Relaxed structures from a DFT study of Cl substituting for Si at the (113) twin boundary in C54 TiSi2

They can include metastable forms and reference structures, such as a clean host or a free molecule. Learned potentials proposed many of the starting structures, and made any amorphous part.

A slab (96 Si and 48 Ti atoms), relaxed in r2SCAN with the first 20 atoms held:
144
Lattice="9.5151 0 0 3.6002 7.5218 0 0 0 40.75" pbc="T T F"
Si 5.832 3.123 18.405
Si 10.589 3.123 18.405
Si 4.633 6.003 18.535
Si 9.391 6.003 18.535
Ti 3.577 1.875 18.972
Ti 8.335 1.875 18.972
Si 1.158 0.936 19.682
Si 5.915 0.936 19.682
Ti 2.395 4.929 19.682
Ti 7.152 4.929 19.682
Si 4.847 6.037 20.796
Si 9.605 6.037 20.796
Si 2.337 2.722 20.983
Si 7.095 2.722 20.983
Si 7.171 7.128 21.169
Si 11.928 7.128 21.169
Ti 4.743 3.61 21.492
Ti 9.501 3.61 21.492
Ti 1.103 0.764 22.145
Ti 5.861 0.764 22.145
Si 3.628 1.438 6.501
Si 8.385 1.438 6.501
Si 5.987 4.775 6.724
Si 10.745 4.775 6.724
Si 1.209 0.369 7.071
Si 5.967 0.369 7.072
Ti 3.626 3.853 7.304
Ti 8.384 3.853 7.304
Si 5.995 2.653 7.945
Si 10.752 2.653 7.945
Ti 7.216 6.766 7.854
Ti 11.974 6.766 7.854
Si 4.798 5.712 8.593
Si 9.556 5.712 8.593
Si 3.583 1.59 8.893
Si 8.34 1.59 8.893
Si 2.405 4.488 9.411
Si 7.162 4.488 9.411
Ti 1.213 0.487 9.662
Ti 5.971 0.487 9.662
Ti 4.812 3.354 10.214
Ti 9.57 3.354 10.214
Si 7.217 6.821 10.404
Si 11.975 6.821 10.404
Si 2.438 2.23 11.027
Si 7.196 2.23 11.027
Si 4.761 5.724 11.157
Si 9.518 5.724 11.157
Si 4.737 1.113 11.78
Si 9.494 1.113 11.78
Ti 2.407 4.584 11.96
Ti 7.165 4.584 11.96
Ti 5.988 7.488 12.544
Ti 10.746 7.488 12.544
Si 4.803 3.429 12.766
Si 9.561 3.429 12.766
Si 3.641 6.335 13.338
Si 8.399 6.335 13.338
Si 2.362 2.325 13.534
Si 7.119 2.325 13.534
Si 5.946 5.223 14.091
Si 10.704 5.223 14.091
Ti 4.768 1.17 14.316
Ti 9.526 1.17 14.316
Ti 3.589 4.082 14.921
Ti 8.347 4.082 14.921
Si 2.418 0.014 15.095
Si 7.176 0.014 15.095
Si 5.99 2.918 15.718
Si 10.748 2.918 15.718
Si 3.559 6.45 15.858
Si 8.317 6.45 15.858
Si 3.535 1.816 16.439
Si 8.293 1.816 16.439
Ti 5.987 5.265 16.628
Ti 10.745 5.265 16.628
Ti 1.188 0.715 17.243
Ti 5.946 0.715 17.243
Si 3.605 4.074 17.487
Si 8.362 4.074 17.487
Si 7.144 7.067 18.029
Si 11.901 7.067 18.029
Si 2.359 4.873 22.314
Si 7.116 4.873 22.314
Si 3.53 1.902 22.947
Si 8.287 1.902 22.947
Si 4.796 5.929 23.192
Si 9.554 5.928 23.192
Si 5.935 3.076 23.69
Si 10.693 3.076 23.69
Ti 7.148 7.058 23.85
Ti 11.905 7.058 23.85
Ti 3.535 4.167 24.49
Ti 8.292 4.167 24.49
Si 1.134 0.721 24.681
Si 5.891 0.721 24.681
Si 5.935 5.323 25.295
Si 10.693 5.322 25.295
Si 3.59 1.812 25.454
Si 8.348 1.812 25.454
Si 3.6 6.437 26.027
Si 8.358 6.437 26.027
Ti 5.944 2.955 26.236
Ti 10.702 2.955 26.237
Ti 2.351 0.068 26.824
Ti 7.109 0.067 26.825
Si 3.538 4.112 27.023
Si 8.295 4.112 27.023
Si 4.701 1.214 27.628
Si 9.458 1.214 27.629
Si 5.96 5.244 27.77
Si 10.718 5.243 27.77
Si 2.415 2.295 28.38
Si 7.172 2.295 28.381
Ti 3.597 6.383 28.576
Ti 8.355 6.383 28.576
Ti 4.768 3.468 29.146
Ti 9.526 3.468 29.147
Si 5.953 7.504 29.396
Si 10.711 7.504 29.397
Si 2.38 4.588 29.835
Si 7.138 4.588 29.835
Si 4.791 1.1 30.177
Si 9.549 1.099 30.179
Si 4.774 5.733 30.729
Si 9.531 5.733 30.729
Ti 2.374 2.26 30.938
Ti 7.131 2.261 30.938
Ti 7.16 6.903 31.588
Ti 11.918 6.902 31.589
Si 4.718 3.414 31.658
Si 9.478 3.414 31.659
Si 2.254 4.494 32.215
Si 7.007 4.496 32.213
Si 1.181 0.499 32.322
Si 5.936 0.499 32.32
Ti 4.761 5.665 33.252
Ti 9.517 5.665 33.252
Ti 5.937 2.753 33.702
Ti 10.7 2.754 33.704
Si 3.575 3.435 34.036
Si 8.332 3.425 34.021
Si 7.125 5.566 34.294
Si 11.878 5.566 34.295

A slab (1 Cl, 95 Si and 48 Ti atoms), relaxed in r2SCAN with the first 20 atoms held:
144
Lattice="9.5151 0 0 3.6002 7.5218 0 0 0 40.75" pbc="T T F"
Si 5.832 3.123 18.405
Si 10.589 3.123 18.405
Si 4.633 6.003 18.535
Si 9.391 6.003 18.535
Ti 3.577 1.875 18.972
Ti 8.335 1.875 18.972
Si 1.158 0.936 19.682
Si 5.915 0.936 19.682
Ti 2.395 4.929 19.682
Ti 7.152 4.929 19.682
Si 4.847 6.037 20.796
Si 9.605 6.037 20.796
Si 2.337 2.722 20.983
Si 7.095 2.722 20.983
Si 7.171 7.128 21.169
Si 11.928 7.128 21.169
Ti 4.743 3.61 21.492
Ti 9.501 3.61 21.492
Ti 1.103 0.764 22.145
Ti 5.861 0.764 22.145
Si 5.864 4.941 6.495
Si 10.784 4.684 6.568
Si 4.754 1.361 6.83
Si 7.292 1.441 6.801
Si 9.566 6.728 6.791
Ti 3.617 3.811 7.31
Ti 8.361 3.942 7.284
Ti 7.262 6.709 7.848
Ti 11.936 6.705 7.873
Si 6.011 3.097 8.002
Si 10.777 2.713 8.158
Si 4.809 5.712 8.522
Si 3.392 1.588 8.822
Si 8.513 1.58 8.836
Si 9.642 5.515 8.805
Ti 5.955 0.491 9.421
Si 2.389 4.487 9.447
Si 7.207 4.542 9.487
Ti 1.207 0.455 9.63
Ti 4.778 3.38 10.187
Ti 9.553 3.387 10.275
Si 7.21 6.837 10.393
Si 11.975 6.833 10.412
Si 7.176 2.202 10.96
Si 2.415 2.22 11.054
Si 4.773 5.729 11.149
Si 9.521 5.74 11.244
Si 4.769 1.098 11.707
Si 9.49 1.121 11.768
Ti 2.411 4.588 11.99
Ti 7.182 4.576 11.987
Ti 6 7.489 12.538
Ti 10.762 7.496 12.554
Si 4.816 3.421 12.749
Si 9.581 3.419 12.804
Si 3.651 6.34 13.34
Si 8.382 6.344 13.356
Si 2.361 2.315 13.548
Si 7.113 2.329 13.519
Si 5.936 5.223 14.092
Si 10.708 5.23 14.109
Ti 4.769 1.171 14.289
Ti 9.522 1.169 14.315
Ti 3.589 4.081 14.911
Ti 8.341 4.084 14.922
Si 2.419 0.012 15.094
Si 7.171 0.02 15.098
Si 5.991 2.91 15.716
Si 10.746 2.915 15.73
Si 3.562 6.45 15.86
Si 8.323 6.453 15.868
Si 3.542 1.811 16.433
Si 8.295 1.816 16.44
Ti 5.988 5.263 16.629
Ti 10.746 5.266 16.634
Ti 1.19 0.713 17.244
Ti 5.948 0.714 17.246
Si 3.607 4.073 17.483
Si 8.361 4.074 17.488
Si 7.143 7.069 18.027
Si 11.903 7.068 18.03
Si 2.36 4.873 22.314
Si 7.116 4.873 22.313
Si 3.531 1.902 22.947
Si 8.288 1.902 22.947
Si 4.798 5.928 23.192
Si 9.556 5.928 23.193
Si 5.937 3.077 23.689
Si 10.695 3.076 23.69
Ti 7.149 7.059 23.849
Ti 11.907 7.058 23.851
Ti 3.537 4.167 24.487
Ti 8.295 4.167 24.487
Si 1.135 0.721 24.682
Si 5.893 0.722 24.681
Si 5.937 5.323 25.294
Si 10.693 5.322 25.3
Si 3.59 1.814 25.456
Si 8.348 1.814 25.456
Si 3.603 6.433 26.026
Si 8.361 6.435 26.025
Ti 5.944 2.957 26.235
Ti 10.702 2.955 26.238
Ti 2.355 0.062 26.826
Ti 7.113 0.061 26.824
Si 3.533 4.114 27.024
Si 8.298 4.115 27.024
Si 4.711 1.211 27.619
Si 9.47 1.207 27.619
Si 5.955 5.232 27.77
Si 10.722 5.227 27.781
Si 2.408 2.306 28.384
Si 7.168 2.308 28.371
Ti 3.582 6.376 28.571
Ti 8.34 6.383 28.567
Ti 4.76 3.461 29.15
Ti 9.519 3.461 29.161
Si 5.949 7.507 29.393
Si 10.696 7.514 29.388
Si 2.347 4.606 29.915
Si 7.105 4.612 29.875
Si 9.54 1.085 30.148
Si 4.792 1.083 30.15
Si 4.754 5.748 30.727
Si 9.521 5.737 30.722
Ti 7.17 2.257 30.927
Ti 2.43 2.235 30.951
Ti 7.088 6.914 31.624
Ti 11.846 6.881 31.592
Si 4.832 3.448 31.678
Si 9.593 3.416 31.721
Si 7.308 4.453 32.242
Si 1.023 0.501 32.331
Si 5.823 0.527 32.337
Si 2.472 4.414 32.32
Si 8.52 1.835 33.16
Si 3.832 1.964 33.231
Ti 4.725 5.643 33.245
Ti 9.489 5.663 33.248
Ti 6.186 2.821 33.748
Ti 1.386 2.693 33.896
Si 7.058 5.513 34.245
Si 11.824 5.652 34.236
Cl 1.335 2.294 36.089
